Relaxed structures: CoPdGe4

In CoPdGe4, one Co atom in 4 was replaced by Ga, Ru or Ir. All runs used one cell of 24 atoms, in which the atoms and the lattice relaxed.

CoPdGe4 (R-3m), relaxed in r2SCAN:
{"group": "R-3m", "cell": {"a": 3.974, "c": 21.463}, "sites": [["Co", "3a", 0, 0, 0], ["Ge", "6c", 0, 0, 0.1119], ["Ge", "6c", 0, 0, 0.3731], ["Pd", "3b", 0, 0, 0.5]]}

CoPdGe4 (R-3m), relaxed in PBEsol:
{"group": "R-3m", "cell": {"a": 4.036, "c": 20.569}, "sites": [["Co", "3a", 0, 0, 0], ["Ge", "6c", 0, 0, 0.116], ["Ge", "6c", 0, 0, 0.3708], ["Pd", "3b", 0, 0, 0.5]]}

CoPdGe4 (R-3m), relaxed in r2SCAN+rVV10:
{"group": "R-3m", "cell": {"a": 3.962, "c": 21.353}, "sites": [["Co", "3a", 0, 0, 0], ["Ge", "6c", 0, 0, 0.1122], ["Ge", "6c", 0, 0, 0.3731], ["Pd", "3b", 0, 0, 0.5]]}

CoPdGe4 (R-3m), relaxed in HSE06:
{"group": "R-3m", "cell": {"a": 3.949, "c": 21.515}, "sites": [["Co", "3a", 0, 0, 0], ["Ge", "6c", 0, 0, 0.1116], ["Ge", "6c", 0, 0, 0.3734], ["Pd", "3b", 0, 0, 0.5]]}

Ga substituting for Co in CoPdGe4 (R-3m), 1 in 4, relaxed in r2SCAN:
{"group": "R-3m", "cell": {"a": 8.095, "c": 21.542}, "sites": [["Co", "9e", 0, 0.5, 0], ["Ga", "3a", 0, 0, 0], ["Ge", "6c", 0, 0, 0.1204], ["Ge", "6c", 0, 0, 0.3737], ["Ge", "18h", 0.003, 0.5015, 0.1131], ["Ge", "18h", 0.0201, 0.51, 0.3763], ["Pd", "3b", 0, 0, 0.5], ["Pd", "9d", 0, 0.5, 0.5]]}

Ga substituting for Co in CoPdGe4 (R-3m), 1 in 4, relaxed in PBEsol:
{"group": "R-3m", "cell": {"a": 8.178, "c": 20.874}, "sites": [["Co", "9e", 0, 0.5, 0], ["Ga", "3a", 0, 0, 0], ["Ge", "6c", 0, 0, 0.1241], ["Ge", "6c", 0, 0, 0.3729], ["Ge", "18h", 0.0026, 0.5013, 0.1163], ["Ge", "18h", 0.0211, 0.5106, 0.3739], ["Pd", "3b", 0, 0, 0.5], ["Pd", "9d", 0, 0.5, 0.5]]}

Ga substituting for Co in CoPdGe4 (R-3m), 1 in 4, relaxed in r2SCAN+rVV10:
{"group": "R-3m", "cell": {"a": 8.064, "c": 21.465}, "sites": [["Co", "9e", 0, 0.5, 0], ["Ga", "3a", 0, 0, 0], ["Ge", "6c", 0, 0, 0.1203], ["Ge", "6c", 0, 0, 0.3738], ["Ge", "18h", 0.0031, 0.5015, 0.1133], ["Ge", "18h", 0.0198, 0.5099, 0.3763], ["Pd", "3b", 0, 0, 0.5], ["Pd", "9d", 0, 0.5, 0.5]]}

Ga substituting for Co in CoPdGe4 (R-3m), 1 in 4, relaxed in HSE06:
{"group": "R-3m", "cell": {"a": 8.066, "c": 21.563}, "sites": [["Co", "9e", 0, 0.5, 0], ["Ga", "3a", 0, 0, 0], ["Ge", "6c", 0, 0, 0.1204], ["Ge", "6c", 0, 0, 0.3738], ["Ge", "18h", 0.0035, 0.5017, 0.1131], ["Ge", "18h", 0.0203, 0.5102, 0.3767], ["Pd", "3b", 0, 0, 0.5], ["Pd", "9d", 0, 0.5, 0.5]]}

Ru substituting for Co in CoPdGe4 (R-3m), 1 in 4, relaxed in r2SCAN:
{"group": "R-3m", "cell": {"a": 8.176, "c": 20.598}, "sites": [["Co", "9e", 0, 0.5, 0], ["Ge", "6c", 0, 0, 0.1205], ["Ge", "6c", 0, 0, 0.3711], ["Ge", "18h", 0.0004, 0.5002, 0.8836], ["Ge", "18h", 0.0083, 0.5042, 0.3709], ["Pd", "3b", 0, 0, 0.5], ["Pd", "9d", 0, 0.5, 0.5], ["Ru", "3a", 0, 0, 0]]}

Ru substituting for Co in CoPdGe4 (R-3m), 1 in 4, relaxed in PBEsol:
{"group": "R-3m", "cell": {"a": 8.164, "c": 20.443}, "sites": [["Co", "9e", 0, 0.5, 0], ["Ge", "6c", 0, 0, 0.1211], ["Ge", "6c", 0, 0, 0.371], ["Ge", "18h", 0.0001, 0.5001, 0.8829], ["Ge", "18h", 0.0083, 0.5041, 0.3707], ["Pd", "3b", 0, 0, 0.5], ["Pd", "9d", 0, 0.5, 0.5], ["Ru", "3a", 0, 0, 0]]}

Ru substituting for Co in CoPdGe4 (R-3m), 1 in 4, relaxed in r2SCAN+rVV10:
{"group": "R-3m", "cell": {"a": 8.147, "c": 20.528}, "sites": [["Co", "9e", 0, 0.5, 0], ["Ge", "6c", 0, 0, 0.1207], ["Ge", "6c", 0, 0, 0.3712], ["Ge", "18h", 0.0004, 0.5002, 0.8835], ["Ge", "18h", 0.0084, 0.5042, 0.371], ["Pd", "3b", 0, 0, 0.5], ["Pd", "9d", 0, 0.5, 0.5], ["Ru", "3a", 0, 0, 0]]}

Ru substituting for Co in CoPdGe4 (R-3m), 1 in 4, relaxed in HSE06:
{"group": "R-3m", "cell": {"a": 8.098, "c": 20.794}, "sites": [["Co", "9e", 0, 0.5, 0], ["Ge", "6c", 0, 0, 0.1191], ["Ge", "6c", 0, 0, 0.3715], ["Ge", "18h", 0.001, 0.5005, 0.8848], ["Ge", "18h", 0.0083, 0.5042, 0.3717], ["Pd", "3b", 0, 0, 0.5], ["Pd", "9d", 0, 0.5, 0.5], ["Ru", "3a", 0, 0, 0]]}

Ir substituting for Co in CoPdGe4 (R-3m), 1 in 4, relaxed in r2SCAN:
{"group": "R-3m", "cell": {"a": 8.16, "c": 20.759}, "sites": [["Co", "9e", 0, 0.5, 0], ["Ge", "6c", 0, 0, 0.1211], ["Ge", "6c", 0, 0, 0.3716], ["Ge", "18h", 0.0007, 0.5004, 0.1158], ["Ge", "18h", 0.0105, 0.5053, 0.3719], ["Ir", "3a", 0, 0, 0], ["Pd", "3b", 0, 0, 0.5], ["Pd", "9d", 0, 0.5, 0.5]]}

Ir substituting for Co in CoPdGe4 (R-3m), 1 in 4, relaxed in PBEsol:
{"group": "R-3m", "cell": {"a": 8.157, "c": 20.567}, "sites": [["Co", "9e", 0, 0.5, 0], ["Ge", "6c", 0, 0, 0.1219], ["Ge", "6c", 0, 0, 0.3714], ["Ge", "18h", 0.0009, 0.5004, 0.1167], ["Ge", "18h", 0.0108, 0.5054, 0.3715], ["Ir", "3a", 0, 0, 0], ["Pd", "3b", 0, 0, 0.5], ["Pd", "9d", 0, 0.5, 0.5]]}

Ir substituting for Co in CoPdGe4 (R-3m), 1 in 4, relaxed in r2SCAN+rVV10:
{"group": "R-3m", "cell": {"a": 8.139, "c": 20.646}, "sites": [["Co", "9e", 0, 0.5, 0], ["Ge", "6c", 0, 0, 0.1214], ["Ge", "6c", 0, 0, 0.3716], ["Ge", "18h", 0.0007, 0.5004, 0.1161], ["Ge", "18h", 0.0107, 0.5053, 0.3717], ["Ir", "3a", 0, 0, 0], ["Pd", "3b", 0, 0, 0.5], ["Pd", "9d", 0, 0.5, 0.5]]}

Ir substituting for Co in CoPdGe4 (R-3m), 1 in 4, relaxed in HSE06:
{"group": "R-3m", "cell": {"a": 8.135, "c": 20.689}, "sites": [["Co", "9e", 0, 0.5, 0], ["Ge", "6c", 0, 0, 0.1212], ["Ge", "6c", 0, 0, 0.3715], ["Ge", "18h", 0.0006, 0.5003, 0.1159], ["Ge", "18h", 0.0105, 0.5053, 0.3718], ["Ir", "3a", 0, 0, 0], ["Pd", "3b", 0, 0, 0.5], ["Pd", "9d", 0, 0.5, 0.5]]}
